Relaxed structures: In0.5625Ga0.4375As0.0625Sb0.9375/AlSb on In0.125Al0.875Sb(001)

Each layer is strained to the substrate's lattice, and an alloy is one quasirandom cell.

A superlattice of the two layers (Al24AsGa10In14Sb47), relaxed in r2SCAN:
96
Lattice="8.7823 0 0 0 8.7823 0 0 0 37.6296" pbc="T T T"
Ga 4.41 4.405 0.727
In 8.755 4.406 0.731
Ga 4.424 8.766 0.763
In 8.739 8.767 0.811
Sb 2.304 0.003 2.321
Sb 2.284 4.393 2.271
Sb 6.488 4.462 2.358
Sb 6.464 8.703 2.461
In 2.255 2.219 4.001
Ga 6.513 6.531 3.996
In 2.235 6.569 3.997
In 6.526 2.242 4.056
Sb 8.674 6.559 5.523
Sb 0.023 2.221 5.66
Sb 4.467 6.474 5.671
Sb 4.363 2.329 5.81
In 8.737 8.737 7.268
In 4.422 8.75 7.265
In 0.068 4.44 7.358
Ga 4.33 4.449 7.38
As 2.306 4.504 8.834
Sb 6.488 4.399 8.932
Sb 2.203 8.674 8.912
Sb 6.564 0.004 9.023
In 2.258 2.31 10.371
Ga 2.263 6.469 10.368
Ga 6.53 2.227 10.467
Ga 6.546 6.564 10.461
Sb 0.032 6.525 11.812
Sb 8.705 2.238 11.92
Sb 4.384 6.559 12.012
Sb 4.473 2.211 12.122
In 8.773 8.735 13.511
Ga 4.433 4.424 13.603
In 8.744 4.425 13.622
Ga 4.407 8.74 13.565
Sb 2.294 4.39 15.137
Sb 2.278 8.778 15.109
Sb 6.512 8.665 15.183
Sb 6.49 4.495 15.261
In 2.237 2.187 16.827
In 6.55 2.169 16.809
In 2.224 6.592 16.829
Ga 6.54 6.601 16.849
Sb 8.691 6.592 18.416
Sb 8.779 2.189 18.493
Sb 4.47 6.597 18.495
Sb 4.399 2.186 18.576
Al 4.411 4.41 20.025
Al 8.761 4.408 19.97
Al 4.407 8.763 20.043
Al 8.764 8.763 19.982
Sb 2.181 4.411 21.504
Sb 6.6 4.393 21.547
Sb 2.18 8.76 21.518
Sb 6.601 8.779 21.556
Al 2.188 2.197 23.023
Al 6.594 2.196 23.068
Al 2.187 6.583 23.064
Al 6.595 6.585 23.075
Sb 0.011 2.197 24.58
Sb 4.38 2.196 24.568
Sb 0.003 6.586 24.598
Sb 4.388 6.585 24.584
Al 0.003 0.004 26.11
Al 4.388 0.003 26.106
Al 0.003 4.387 26.11
Al 4.388 4.387 26.106
Sb 2.194 0.001 27.636
Sb 6.589 0.003 27.632
Sb 2.194 4.391 27.633
Sb 6.589 4.389 27.63
Al 2.189 2.197 29.157
Al 6.594 2.198 29.159
Al 2.189 6.586 29.157
Al 6.593 6.585 29.159
Sb 0.002 2.199 30.697
Sb 4.389 2.2 30.664
Sb 0.003 6.585 30.701
Sb 4.388 6.583 30.669
Al 0.005 0.003 32.227
Al 4.386 0.003 32.177
Al 0.006 4.389 32.237
Al 4.385 4.389 32.192
Sb 2.222 0.01 33.735
Sb 6.561 0.002 33.713
Sb 6.563 4.39 33.729
Sb 2.219 4.382 33.756
Al 6.551 2.189 35.246
Al 6.551 6.594 35.24
Al 2.235 2.186 35.296
Al 2.233 6.598 35.258
Sb 8.76 2.173 36.706
Sb 8.774 6.61 36.677
Sb 4.401 6.595 36.834
Sb 4.42 2.186 36.867
